Relaxed point defects in MgIn2O4 (Imma)

Each is one defect in a periodic cell, named by the atoms that it adds and removes. Nearby atoms may have rearranged, and its site needn't be the most stable one. Unless it was free, the lattice is the bulk crystal's, which may come from another functional.

One O vacancy (In24Mg12O47, charge +2), loosely relaxed in r2SCAN:
83
Lattice="9.3613 3.1785 4.4229 9.3613 -3.1785 -4.4229 0 6.3571 -8.8458" pbc="T T T"
In 9.361 0.688 -9.397
O 4.754 4.795 -8.954
O 7.725 4.794 -9.019
O 10.995 4.793 -9.021
O 13.969 4.795 -8.954
In 6.247 3.206 -8.865
In 12.476 3.207 -8.866
O 7.683 1.586 -8.708
O 11.042 1.585 -8.708
In 9.36 4.722 -7.714
In 3.117 4.775 -7.655
In 15.606 4.777 -7.654
O 9.361 0.115 -6.69
O 6.235 3.04 -6.711
O 12.487 3.04 -6.713
O 6.235 6.535 -6.684
O 12.487 6.534 -6.685
Mg 4.672 1.62 -6.638
Mg 7.754 1.609 -6.617
Mg 10.969 1.608 -6.617
Mg 14.051 1.62 -6.637
O 3.112 3.032 -6.557
O 9.362 2.981 -6.586
O 15.611 3.032 -6.558
O 9.362 6.468 -6.575
O 3.062 6.565 -6.593
O 15.66 6.567 -6.591
Mg 7.796 7.886 -6.645
Mg 10.926 7.885 -6.649
In 6.243 4.779 -5.59
In 12.48 4.779 -5.59
In 9.361 -0.01 -4.47
O 7.886 1.548 -4.541
O 10.835 1.548 -4.541
O 4.584 1.596 -4.54
O 14.14 1.597 -4.54
O 7.919 7.966 -4.487
O 10.803 7.966 -4.484
In 3.186 3.2 -4.408
In 9.361 3.161 -4.441
In 15.539 3.201 -4.408
In 9.362 6.332 -4.428
O 7.924 -1.645 -4.28
O 10.799 -1.644 -4.282
O 7.888 4.745 -4.331
O 10.836 4.744 -4.331
O 4.604 4.811 -4.315
O 14.119 4.81 -4.315
In 6.227 1.653 -3.281
In 12.496 1.653 -3.283
O 9.362 -0.257 -2.298
O 3.045 -0.131 -2.282
O 15.677 -0.13 -2.281
O 3.139 3.338 -2.253
O 9.362 3.268 -2.292
O 15.585 3.338 -2.254
Mg 7.785 4.734 -2.259
Mg 10.939 4.734 -2.26
O 9.361 6.086 -2.309
Mg 4.636 -1.546 -2.195
Mg 14.088 -1.544 -2.194
Mg 7.63 -1.388 -2.248
Mg 11.093 -1.389 -2.25
O 6.155 -0.071 -2.142
O 12.568 -0.071 -2.144
O 6.245 3.371 -2.142
O 12.479 3.37 -2.143
In 9.36 1.53 -1.174
In 3.15 1.595 -1.144
In 15.575 1.596 -1.142
O 7.795 4.883 -0.129
O 10.928 4.882 -0.13
In 6.214 0.026 0.021
In 12.508 0.024 0.021
In 6.266 3.206 -0.005
In 12.459 3.206 -0.005
O 4.767 1.63 0.142
O 7.714 1.597 0.094
O 11.009 1.597 0.093
O 13.956 1.628 0.142
In 9.361 4.589 1.22
O 9.362 2.879 2.243
In 9.361 3.158 4.299

One Mg vacancy (In24Mg11O48, charge -2), loosely relaxed in r2SCAN:
83
Lattice="9.3613 3.1785 4.4229 9.3613 -3.1785 -4.4229 0 6.3571 -8.8458" pbc="T T T"
In 9.405 3.198 -13.206
O 9.1 3.182 -11.136
Mg 7.82 4.768 -11.052
In 9.346 1.555 -9.984
O 4.772 4.755 -8.97
In 6.233 3.171 -8.859
In 12.447 3.197 -8.901
O 7.694 4.761 -8.943
O 13.976 4.77 -8.944
O 7.697 1.577 -8.7
O 11.001 1.566 -8.731
O 11.065 4.765 -8.733
In 3.13 4.73 -7.698
In 9.342 4.773 -7.683
In 15.633 4.795 -7.698
O 6.214 3.027 -6.699
O 12.499 2.994 -6.704
O 6.308 6.53 -6.707
O 12.478 6.542 -6.708
O 9.348 0.186 -6.565
Mg 7.79 1.581 -6.62
Mg 10.923 1.59 -6.634
O 3.114 2.989 -6.562
O 9.343 3.014 -6.573
O 15.635 3.033 -6.577
O 9.364 6.525 -6.569
O 15.545 6.523 -6.569
Mg 14.022 7.937 -6.638
O 3.397 6.353 -6.542
In 12.469 4.772 -5.651
In 6.203 4.797 -5.596
O 7.883 1.601 -4.563
O 14.15 1.603 -4.57
O 7.899 7.943 -4.556
O 10.784 -1.585 -4.531
O 4.611 1.589 -4.52
O 10.846 1.614 -4.538
O 10.846 7.926 -4.532
In 9.4 -0.017 -4.368
In 3.133 3.178 -4.415
In 9.352 3.181 -4.431
In 15.604 3.179 -4.424
In 9.355 6.361 -4.426
O 7.871 -1.589 -4.325
O 4.603 4.758 -4.283
O 7.874 4.77 -4.327
O 10.839 4.769 -4.337
O 14.106 4.76 -4.329
In 6.283 1.562 -3.252
In 12.502 1.625 -3.285
O 3.121 -0.165 -2.279
O 15.661 -0.164 -2.277
O 9.089 0.004 -2.303
O 3.142 3.344 -2.274
O 15.573 3.326 -2.27
O 9.371 3.37 -2.284
O 9.373 6.171 -2.277
Mg 14.027 -1.587 -2.217
Mg 4.695 4.777 -2.226
Mg 7.813 4.771 -2.212
Mg 10.923 4.769 -2.212
Mg 14.033 4.766 -2.213
O 6.178 -0.17 -2.139
O 12.743 -0.003 -2.133
O 6.271 3.332 -2.147
O 12.473 3.366 -2.147
In 3.143 1.586 -1.162
In 9.356 1.628 -1.15
In 15.576 1.564 -1.149
In 12.442 -0.017 -0.064
O 7.74 4.778 -0.095
O 11.007 4.769 -0.087
In 6.243 0.001 0
In 6.251 3.188 0.013
In 12.492 3.176 0.002
O 4.791 1.597 0.097
O 7.713 1.605 0.123
O 11 1.611 0.109
O 13.948 1.595 0.132
In 9.377 4.766 1.227
Mg 7.825 1.601 2.214
Mg 10.924 1.59 2.211
O 9.369 2.997 2.284

One Mg vacancy (In24Mg11O48, charge -1, atomic moments summing to 0.8 μB), relaxed in r2SCAN:
83
Lattice="9.3613 3.1785 4.4229 9.3613 -3.1785 -4.4229 0 6.3571 -8.8458" pbc="T T T"
O 9.129 3.194 -11.127
Mg 7.817 4.773 -11.046
In 9.348 1.531 -9.967
O 4.779 4.755 -8.975
O 13.961 4.769 -8.959
In 6.242 3.171 -8.853
In 12.439 3.201 -8.88
O 7.699 4.766 -8.946
O 11.048 4.766 -8.764
O 7.701 1.578 -8.702
O 11.005 1.572 -8.734
In 3.132 4.708 -7.721
In 9.343 4.771 -7.674
In 15.612 4.78 -7.705
O 6.223 3.022 -6.696
O 12.495 2.998 -6.697
O 6.277 6.524 -6.695
O 12.485 6.536 -6.697
O 9.353 0.181 -6.573
Mg 7.794 1.578 -6.618
Mg 10.924 1.59 -6.635
O 3.117 2.993 -6.566
O 9.344 3.012 -6.569
O 15.628 3.031 -6.578
O 3.365 6.367 -6.56
O 9.355 6.528 -6.567
O 15.577 6.513 -6.573
Mg 14.033 7.936 -6.643
In 6.215 4.781 -5.586
In 12.474 4.768 -5.632
O 14.146 1.602 -4.568
O 10.8 -1.586 -4.503
O 4.609 1.589 -4.525
O 7.894 1.587 -4.548
O 10.842 1.608 -4.536
O 10.84 7.933 -4.533
O 7.9 7.956 -4.541
In 9.409 -3.153 -4.387
In 9.409 -0.021 -4.389
In 3.133 3.178 -4.418
In 9.353 3.181 -4.429
In 15.603 3.179 -4.424
In 9.353 6.361 -4.426
O 7.886 -1.588 -4.31
O 4.591 4.773 -4.3
O 7.877 4.77 -4.322
O 10.838 4.77 -4.33
O 14.114 4.763 -4.324
In 6.271 1.576 -3.26
In 12.499 1.647 -3.302
O 3.13 -0.169 -2.279
O 15.633 -0.156 -2.274
O 9.118 -0.006 -2.289
O 3.141 3.346 -2.278
O 15.58 3.327 -2.269
O 9.368 3.365 -2.281
O 9.37 6.175 -2.278
Mg 14.029 -1.584 -2.223
O 6.263 3.336 -2.152
Mg 4.691 4.779 -2.228
Mg 7.809 4.771 -2.212
Mg 10.923 4.768 -2.212
Mg 14.038 4.765 -2.212
O 6.205 -0.166 -2.149
O 12.718 -0.012 -2.14
O 12.476 3.363 -2.146
In 3.143 1.588 -1.172
In 9.353 1.648 -1.126
In 15.595 1.577 -1.141
O 7.733 4.774 -0.1
O 11.009 4.768 -0.095
In 6.242 0.001 0.001
In 12.436 -0.023 -0.036
In 6.245 3.188 0.006
In 12.494 3.176 0.002
O 4.787 1.594 0.1
O 7.706 1.603 0.13
O 11.006 1.606 0.11
O 13.947 1.581 0.119
In 9.373 4.768 1.208
Mg 7.814 1.603 2.22
Mg 10.923 1.591 2.211
O 9.362 3.001 2.274

One In vacancy (In23Mg12O48, charge -3), relaxed in r2SCAN:
83
Lattice="9.3613 3.1785 4.4229 9.3613 -3.1785 -4.4229 0 6.3571 -8.8458" pbc="T T T"
Mg 7.841 4.686 -11.111
Mg 10.878 4.692 -11.109
O 9.361 3.401 -10.887
In 9.361 1.622 -10.006
O 4.773 4.766 -8.945
O 7.687 4.778 -8.936
O 11.036 4.778 -8.937
O 13.951 4.766 -8.945
In 6.243 3.186 -8.834
In 12.48 3.185 -8.835
O 7.692 1.577 -8.717
O 11.03 1.578 -8.717
In 3.085 4.787 -7.701
In 9.362 4.773 -7.717
In 15.638 4.786 -7.702
O 6.247 3.037 -6.673
O 12.475 3.037 -6.674
O 6.223 6.528 -6.716
O 12.505 6.526 -6.718
O 9.361 0.163 -6.612
Mg 4.68 1.591 -6.637
Mg 7.807 1.576 -6.629
Mg 10.915 1.576 -6.629
O 3.141 3.019 -6.567
O 9.361 3.02 -6.591
O 15.582 3.018 -6.567
O 9.363 6.496 -6.595
O 3.157 6.506 -6.55
O 15.567 6.506 -6.549
In 6.274 4.817 -5.573
In 12.448 4.817 -5.573
O 7.774 7.823 -4.593
O 10.956 7.815 -4.598
In 9.36 -0.141 -4.45
O 4.611 1.583 -4.544
O 7.91 1.587 -4.547
O 10.811 1.586 -4.548
O 14.11 1.582 -4.544
In 3.139 3.181 -4.425
In 9.361 3.18 -4.425
In 15.582 3.18 -4.425
In 9.362 6.501 -4.401
O 7.769 -1.457 -4.254
O 10.951 -1.46 -4.256
O 4.612 4.778 -4.306
O 7.911 4.775 -4.303
O 10.811 4.773 -4.302
O 14.111 4.778 -4.306
In 6.273 1.543 -3.276
In 12.447 1.543 -3.277
O 3.158 -0.145 -2.301
O 9.363 -0.136 -2.256
O 15.567 -0.145 -2.3
O 3.14 3.342 -2.283
O 9.361 3.341 -2.26
O 15.581 3.343 -2.284
Mg 4.681 -1.587 -2.213
O 6.247 3.324 -2.176
O 12.475 3.324 -2.177
Mg 4.68 4.769 -2.214
Mg 7.807 4.784 -2.221
Mg 10.915 4.785 -2.222
O 9.361 6.198 -2.239
O 6.222 -0.166 -2.132
O 12.501 -0.167 -2.133
In 3.084 1.575 -1.148
In 9.362 1.587 -1.134
In 15.638 1.575 -1.149
O 7.692 4.783 -0.134
O 11.03 4.783 -0.135
In 6.235 0.002 -0.001
In 12.489 0.002 -0.002
In 6.242 3.175 -0.015
In 12.479 3.175 -0.016
O 4.771 1.595 0.095
O 7.688 1.584 0.087
O 11.036 1.583 0.087
O 13.951 1.595 0.095
In 9.361 4.74 1.156
O 9.362 2.961 2.037
Mg 4.68 1.59 2.209
Mg 7.843 1.675 2.262
Mg 10.879 1.673 2.26

One In vacancy (In23Mg12O48, charge -2, atomic moments summing to 0.8 μB), relaxed in r2SCAN:
83
Lattice="9.3613 3.1785 4.4229 9.3613 -3.1785 -4.4229 0 6.3571 -8.8458" pbc="T T T"
O 9.36 3.388 -10.933
In 9.361 1.585 -9.995
O 7.715 4.767 -8.962
O 11.007 4.766 -8.963
O 4.782 4.773 -8.948
O 13.942 4.772 -8.949
In 6.243 3.187 -8.838
In 12.48 3.188 -8.839
O 7.7 1.583 -8.725
O 11.023 1.583 -8.725
In 3.104 4.783 -7.698
In 9.361 4.787 -7.69
In 15.62 4.783 -7.698
O 6.248 3.035 -6.681
O 12.474 3.035 -6.681
O 6.231 6.52 -6.712
O 12.494 6.519 -6.713
O 9.361 0.17 -6.612
Mg 4.681 1.591 -6.637
Mg 7.803 1.584 -6.628
Mg 10.919 1.584 -6.628
O 3.136 3.018 -6.565
O 9.361 3.024 -6.589
O 15.586 3.018 -6.565
O 3.145 6.511 -6.555
O 9.362 6.518 -6.583
O 15.577 6.511 -6.554
In 6.269 4.804 -5.568
In 12.454 4.803 -5.569
O 7.787 7.844 -4.57
O 10.939 7.841 -4.572
In 9.361 -0.129 -4.455
O 4.607 1.582 -4.543
O 7.911 1.584 -4.546
O 10.811 1.584 -4.546
O 14.116 1.581 -4.544
In 3.14 3.18 -4.425
In 9.361 3.181 -4.425
In 15.582 3.18 -4.425
In 9.362 6.491 -4.394
O 7.783 -1.479 -4.279
O 10.937 -1.481 -4.28
O 4.607 4.779 -4.307
O 7.911 4.778 -4.304
O 10.812 4.777 -4.304
O 14.116 4.779 -4.307
In 6.269 1.557 -3.282
In 12.453 1.556 -3.282
Mg 7.815 -1.643 -2.285
Mg 10.906 -1.642 -2.285
O 3.146 -0.151 -2.296
O 9.361 -0.155 -2.267
O 15.578 -0.151 -2.295
O 3.136 3.342 -2.285
O 9.361 3.337 -2.261
O 15.587 3.342 -2.285
Mg 4.68 -1.588 -2.213
O 6.248 3.325 -2.169
O 12.475 3.325 -2.17
Mg 4.68 4.769 -2.214
Mg 7.804 4.777 -2.222
Mg 10.919 4.777 -2.222
O 9.361 6.191 -2.238
O 6.229 -0.158 -2.137
O 12.493 -0.159 -2.138
In 3.103 1.577 -1.151
In 9.362 1.575 -1.158
In 15.619 1.577 -1.152
O 7.699 4.778 -0.125
O 11.023 4.778 -0.125
In 6.253 0.002 -0.001
In 12.47 0.001 -0.002
In 6.242 3.173 -0.012
In 12.48 3.173 -0.013
O 4.781 1.587 0.099
O 7.716 1.594 0.112
O 11.008 1.593 0.112
O 13.941 1.588 0.099
In 9.361 4.777 1.144
O 9.363 2.973 2.079
Mg 4.681 1.591 2.209
Mg 7.818 1.649 2.281
Mg 10.906 1.648 2.279

One interstitial O atom (In24Mg12O49, charge -2), loosely relaxed in r2SCAN:
85
Lattice="9.3613 3.1785 4.4229 9.3613 -3.1785 -4.4229 0 6.3571 -8.8458" pbc="T T T"
O 9.697 3.395 -11.237
Mg 8.04 4.731 -10.972
O 7.25 2.879 -10.751
In 9.154 1.751 -10.083
O 11.02 4.713 -9.151
O 13.975 4.682 -9.079
O 4.822 4.75 -8.99
In 6.292 3.128 -8.882
In 12.449 3.15 -8.937
O 7.828 4.791 -8.88
O 10.933 1.592 -8.805
In 6.33 6.32 -8.829
In 12.538 6.263 -8.715
O 7.747 1.466 -8.556
In 3.113 4.758 -7.746
In 15.495 4.831 -7.606
In 9.602 4.911 -7.611
O 11.433 6.029 -6.896
O 12.481 3.006 -6.752
Mg 10.91 1.642 -6.678
Mg 14.026 1.615 -6.673
O 6.232 3.034 -6.689
O 14.001 6.078 -6.71
O 3.209 6.506 -6.683
O 6.179 6.547 -6.728
O 9.375 0.193 -6.553
Mg 4.683 1.603 -6.618
Mg 7.804 1.633 -6.589
O 3.122 3.031 -6.591
O 15.573 2.997 -6.555
O 9.383 3.083 -6.563
O 9.014 6.598 -6.526
In 12.571 4.824 -5.654
In 6.255 4.808 -5.618
O 14.111 1.582 -4.554
O 10.843 7.942 -4.624
O 4.563 1.579 -4.501
O 7.906 1.62 -4.515
O 10.85 1.62 -4.539
In 3.076 3.209 -4.458
O 7.821 8.019 -4.513
O 10.868 -1.539 -4.403
In 9.379 0.025 -4.436
In 9.4 3.233 -4.435
In 15.592 3.172 -4.395
O 4.587 4.751 -4.353
In 9.316 6.394 -4.436
O 7.897 -1.568 -4.284
O 7.865 4.772 -4.3
O 10.857 4.814 -4.298
O 14.133 4.735 -4.224
In 6.249 1.564 -3.272
In 12.488 1.608 -3.256
Mg 11.06 -1.541 -2.308
O 3.085 -0.235 -2.288
O 9.428 -0.109 -2.306
O 15.56 -0.124 -2.315
O 3.107 3.338 -2.312
O 9.351 3.383 -2.278
O 9.332 6.266 -2.282
Mg 4.702 -1.486 -2.213
O 6.313 -0.224 -2.163
O 6.224 3.322 -2.184
O 15.586 3.319 -2.208
O 12.459 3.361 -2.152
Mg 7.78 4.812 -2.227
Mg 10.903 4.829 -2.235
O 12.543 -0.119 -2.138
In 3.137 1.574 -1.234
In 9.364 1.629 -1.186
In 15.601 1.571 -1.127
O 7.697 4.756 -0.13
O 10.991 4.771 -0.115
O 4.793 1.557 0.024
In 6.219 3.18 -0.046
In 12.445 3.16 -0.029
O 7.709 1.629 0.073
O 11.003 1.585 0.071
O 13.937 1.604 0.121
In 9.331 4.845 1.137
Mg 10.717 1.555 2.135
Mg 4.676 1.588 2.164
O 9.301 3.085 2.245
Mg 7.677 1.658 2.257
In 9.364 3.186 4.405

One interstitial O atom (In24Mg12O49, charge -1, atomic moments summing to 0.9 μB), loosely relaxed in r2SCAN:
85
Lattice="9.3613 3.1785 4.4229 9.3613 -3.1785 -4.4229 0 6.3571 -8.8458" pbc="T T T"
O 9.447 3.364 -11.151
In 9.363 1.642 -10.024
O 11.021 4.68 -9.116
O 13.976 4.684 -9.108
O 4.819 4.774 -8.997
In 12.499 3.139 -8.916
O 7.82 4.82 -8.896
O 11.021 1.557 -8.759
In 6.309 3.205 -8.839
In 12.499 6.268 -8.775
O 7.752 1.592 -8.716
In 3.14 4.729 -7.755
In 9.553 4.868 -7.635
In 15.454 4.864 -7.638
O 11.391 6.015 -6.82
O 13.628 6.029 -6.805
Mg 10.95 1.603 -6.658
O 6.266 3.044 -6.684
O 12.502 2.967 -6.737
O 3.139 6.476 -6.668
O 6.189 6.545 -6.725
O 9.388 0.193 -6.596
Mg 4.71 1.597 -6.63
Mg 7.84 1.636 -6.641
O 3.139 3.015 -6.582
O 9.408 3.061 -6.573
O 15.594 3.061 -6.572
O 9.068 6.574 -6.52
O 15.931 6.572 -6.523
In 12.502 4.7 -5.561
In 6.28 4.82 -5.602
O 10.822 7.95 -4.575
In 9.4 0.02 -4.457
O 4.609 1.56 -4.525
O 7.923 1.615 -4.548
O 10.867 1.611 -4.547
O 14.135 1.612 -4.547
O 7.821 7.999 -4.474
O 10.851 -1.593 -4.372
In 3.14 3.163 -4.435
In 9.391 3.208 -4.427
In 15.612 3.207 -4.425
In 9.329 6.383 -4.416
O 7.914 -1.536 -4.327
O 4.62 4.737 -4.337
O 7.888 4.77 -4.291
O 10.844 4.784 -4.257
O 14.158 4.782 -4.257
In 6.28 1.629 -3.285
In 12.502 1.574 -3.256
Mg 4.863 -1.57 -2.252
Mg 10.985 -1.593 -2.278
O 3.141 -0.285 -2.279
O 9.429 -0.119 -2.311
O 15.571 -0.12 -2.309
O 3.141 3.288 -2.288
O 9.361 3.355 -2.266
O 15.64 3.356 -2.265
O 9.374 6.223 -2.261
Mg 7.946 -1.527 -2.165
O 12.5 -0.158 -2.153
O 6.327 -0.112 -2.157
O 12.5 3.333 -2.151
O 6.253 3.372 -2.172
Mg 4.691 4.781 -2.235
Mg 7.801 4.812 -2.217
Mg 10.931 4.777 -2.207
In 3.141 1.516 -1.208
In 9.375 1.607 -1.167
In 15.624 1.607 -1.167
O 11.03 4.739 -0.102
O 7.717 4.793 -0.125
In 6.312 0.006 0.007
In 18.69 0.006 0.004
In 12.499 3.135 -0.012
In 6.239 3.2 -0.032
O 4.79 1.585 0.054
O 7.725 1.643 0.097
O 11.023 1.568 0.095
O 13.974 1.568 0.093
In 9.36 4.807 1.139
Mg 4.655 1.586 2.148
Mg 10.772 1.598 2.171
Mg 7.693 1.651 2.259
O 9.314 3.065 2.265

One interstitial Mg atom (In24Mg13O48, charge +2), loosely relaxed in r2SCAN:
85
Lattice="9.3613 3.1785 4.4229 9.3613 -3.1785 -4.4229 0 6.3571 -8.8458" pbc="T T T"
O 9.359 3.363 -11.147
In 9.408 1.609 -10.023
O 4.758 4.772 -8.999
O 7.712 4.771 -8.999
O 7.689 1.616 -8.857
In 6.233 3.199 -8.92
O 11.018 4.755 -8.943
O 14.099 4.836 -8.865
In 12.502 3.178 -8.821
O 11.016 1.594 -8.724
In 3.129 4.783 -7.697
In 9.342 4.782 -7.698
In 15.612 4.366 -7.407
O 6.233 3.125 -6.77
O 15.599 6.398 -6.759
Mg 4.634 1.721 -6.702
Mg 7.829 1.72 -6.7
O 12.525 3.015 -6.685
O 12.475 6.542 -6.724
O 6.236 6.565 -6.689
O 9.293 0.158 -6.587
Mg 10.915 1.593 -6.636
O 3.084 3.044 -6.583
O 9.379 3.043 -6.584
Mg 4.648 7.922 -6.638
Mg 7.823 7.923 -6.635
O 15.591 2.685 -6.462
O 3.131 6.515 -6.542
O 9.341 6.515 -6.544
In 6.233 4.799 -5.584
In 12.423 4.787 -5.603
O 4.602 1.587 -4.567
O 7.863 1.585 -4.568
In 9.333 0.002 -4.451
O 10.813 1.587 -4.547
O 10.816 7.934 -4.522
O 7.738 8.018 -4.451
O 7.739 -1.66 -4.401
O 14.135 1.558 -4.423
In 3.118 3.178 -4.425
In 9.347 3.178 -4.426
In 15.59 3.179 -4.425
O 14.134 4.798 -4.427
In 9.333 6.355 -4.401
O 10.816 -1.576 -4.329
O 4.603 4.77 -4.284
O 7.863 4.773 -4.284
O 10.813 4.77 -4.303
In 6.232 1.557 -3.269
In 12.424 1.57 -3.248
O 15.591 3.67 -2.387
O 3.13 -0.159 -2.31
O 9.341 -0.158 -2.308
O 3.084 3.313 -2.267
O 9.379 3.314 -2.267
O 9.292 6.2 -2.266
Mg 4.647 -1.564 -2.215
Mg 7.823 -1.567 -2.216
Mg 10.917 -1.59 -2.213
O 6.236 -0.209 -2.163
O 12.525 3.34 -2.166
Mg 7.829 4.636 -2.152
Mg 10.915 4.765 -2.215
O 12.476 -0.186 -2.127
O 15.598 -0.044 -2.092
O 6.234 3.231 -2.082
Mg 4.634 4.635 -2.149
In 15.61 1.987 -1.443
In 3.129 1.573 -1.154
In 9.342 1.575 -1.153
O 11.015 4.763 -0.127
In 0.03 0 -0.003
In 6.237 -0.001 -0.003
In 12.445 -0.001 -0.002
Mg 15.589 -0.002 -0.002
O 14.099 1.52 0.017
In 12.501 3.18 -0.03
O 7.69 4.74 0.006
O 4.76 1.583 0.147
O 7.712 1.585 0.148
O 11.018 1.601 0.092
In 6.235 3.157 0.068
In 9.408 4.748 1.173
Mg 10.917 1.589 2.208
O 9.358 2.994 2.296

One interstitial In atom (In25Mg12O48, charge +3), loosely relaxed in r2SCAN:
85
Lattice="9.3613 3.1785 4.4229 9.3613 -3.1785 -4.4229 0 6.3571 -8.8458" pbc="T T T"
O 9.13 3.169 -11.213
Mg 10.896 4.678 -11.094
In 9.522 1.673 -9.812
O 10.947 4.661 -9.029
O 4.783 4.772 -9.021
O 7.729 4.793 -9.006
In 12.502 3.166 -8.915
O 7.722 1.645 -8.751
In 6.272 3.259 -8.779
O 13.901 4.754 -8.839
O 11.096 1.593 -8.608
In 3.129 4.687 -7.774
In 9.371 4.745 -7.7
In 16.722 4.769 -7.267
O 12.553 6.544 -6.793
O 6.23 3.061 -6.668
In 13.879 4.921 -6.698
O 6.241 6.535 -6.742
O 9.395 6.542 -6.709
O 9.363 0.188 -6.565
Mg 4.722 1.646 -6.594
Mg 7.797 1.619 -6.601
Mg 10.911 1.576 -6.601
O 3.071 2.986 -6.576
O 12.567 3.132 -6.617
O 3.064 6.407 -6.616
O 15.537 6.369 -6.561
Mg 4.733 7.897 -6.592
O 9.362 3.023 -6.527
O 15.482 3.236 -6.522
In 6.217 4.85 -5.571
O 7.995 7.978 -4.738
O 4.577 1.575 -4.559
In 12.325 3.64 -4.59
In 9.433 6.375 -4.597
O 10.87 7.967 -4.629
O 7.87 1.587 -4.502
O 10.945 1.749 -4.484
O 14.026 1.721 -4.519
In 9.36 0.027 -4.429
In 3.158 3.166 -4.405
In 9.206 3.216 -4.38
O 14.106 4.777 -4.426
O 7.915 -1.597 -4.328
O 10.836 -1.553 -4.323
In 15.656 3.19 -4.335
O 4.589 4.77 -4.289
O 7.852 4.879 -4.299
O 10.703 4.777 -4.187
In 6.199 1.605 -3.256
In 12.528 1.297 -3.113
O 12.481 3.3 -2.372
Mg 4.644 -1.501 -2.28
O 9.399 -0.154 -2.306
O 3.106 -0.121 -2.345
O 15.56 -0.114 -2.327
O 3.116 3.359 -2.251
O 9.095 6.469 -2.326
Mg 7.803 -1.521 -2.242
O 6.233 -0.169 -2.198
O 6.2 3.392 -2.167
O 9.286 3.404 -2.239
O 15.608 3.385 -2.24
Mg 4.665 4.751 -2.228
Mg 7.743 4.786 -2.221
Mg 10.799 4.843 -2.162
O 12.477 -0.396 -2.122
In 3.125 1.581 -1.18
In 9.31 1.609 -1.192
In 15.618 1.587 -1.146
O 10.992 4.81 -0.16
In 12.455 3.196 -0.071
O 7.692 4.804 -0.144
In 6.222 0.022 -0.036
In 12.392 -0.016 -0.047
O 7.665 1.616 0.043
O 11.015 1.616 -0.019
O 13.896 1.612 -0.008
In 6.208 3.206 -0.025
O 4.753 1.621 0.096
In 9.354 4.805 1.125
Mg 7.812 1.611 2.103
Mg 10.961 1.586 2.124
O 9.389 3.031 2.141
In 9.435 3.22 4.256

One interstitial In atom (In25Mg12O48, charge +1), loosely relaxed in r2SCAN:
85
Lattice="9.3613 3.1785 4.4229 9.3613 -3.1785 -4.4229 0 6.3571 -8.8458" pbc="T T T"
O 9.338 3.391 -11.047
O 6.25 3.773 -10.82
In 9.377 1.588 -10.013
O 11.007 4.837 -8.891
O 7.7 1.57 -8.806
In 6.254 3.21 -8.807
In 12.375 3.201 -8.807
O 4.783 4.824 -8.819
O 7.709 4.83 -8.823
O 14.035 4.766 -8.82
In 6.243 6.407 -8.771
O 11.01 1.566 -8.722
In 3.11 4.818 -7.606
In 9.372 4.822 -7.599
In 15.541 5.262 -7.305
O 6.241 2.616 -6.813
Mg 7.853 1.443 -6.668
O 12.476 2.995 -6.694
O 15.593 3.149 -6.654
Mg 10.914 1.572 -6.619
Mg 13.983 1.557 -6.566
O 3.158 3.016 -6.564
O 9.329 3.019 -6.564
O 12.521 6.559 -6.63
O 9.394 0.136 -6.549
O 6.246 6.374 -6.545
O 3.118 6.585 -6.497
O 9.365 6.59 -6.49
In 6.228 4.249 -5.805
In 12.459 4.761 -5.582
O 4.609 1.613 -4.55
O 7.876 1.612 -4.553
O 10.841 1.588 -4.536
O 14.124 1.593 -4.526
O 10.832 8.016 -4.467
In 9.356 0.024 -4.389
In 3.11 3.164 -4.417
In 9.372 3.165 -4.419
In 15.606 3.16 -4.415
O 4.676 4.81 -4.365
O 7.805 4.803 -4.368
O 14.155 4.754 -4.401
In 6.259 6.388 -4.406
In 9.465 6.382 -4.377
O 7.789 7.957 -4.368
In 9.362 -3.122 -4.342
O 10.832 4.747 -4.293
O 7.881 -1.558 -4.225
O 10.84 -1.542 -4.235
In 12.47 1.582 -3.254
In 6.243 1.663 -3.252
O 15.602 3.209 -2.283
O 3.131 3.339 -2.278
O 9.353 3.339 -2.279
Mg 13.99 4.623 -2.251
O 9.365 6.172 -2.267
Mg 10.913 -1.527 -2.153
Mg 13.974 -1.511 -2.208
O 15.602 -0.219 -2.215
O 3.095 -0.093 -2.226
O 9.391 -0.088 -2.228
Mg 10.928 4.749 -2.191
Mg 4.635 -1.405 -2.102
Mg 7.856 -1.405 -2.107
O 12.49 -0.117 -2.068
O 6.243 0.001 -2.06
O 12.453 3.314 -2.127
O 6.242 3.422 -2.132
Mg 7.861 4.729 -2.141
In 15.604 1.542 -1.091
In 3.108 1.637 -1.095
In 9.374 1.637 -1.095
O 7.721 4.769 -0.102
O 11.005 4.761 -0.111
In 6.239 3.195 0.036
In 12.495 3.201 0.035
In 12.468 0.059 0.071
O 4.762 1.62 0.18
O 7.72 1.622 0.179
O 11.002 1.64 0.191
O 13.966 1.61 0.199
In 9.375 4.761 1.171
Mg 7.868 1.671 2.214
Mg 10.932 1.656 2.274
O 9.35 3.062 2.362
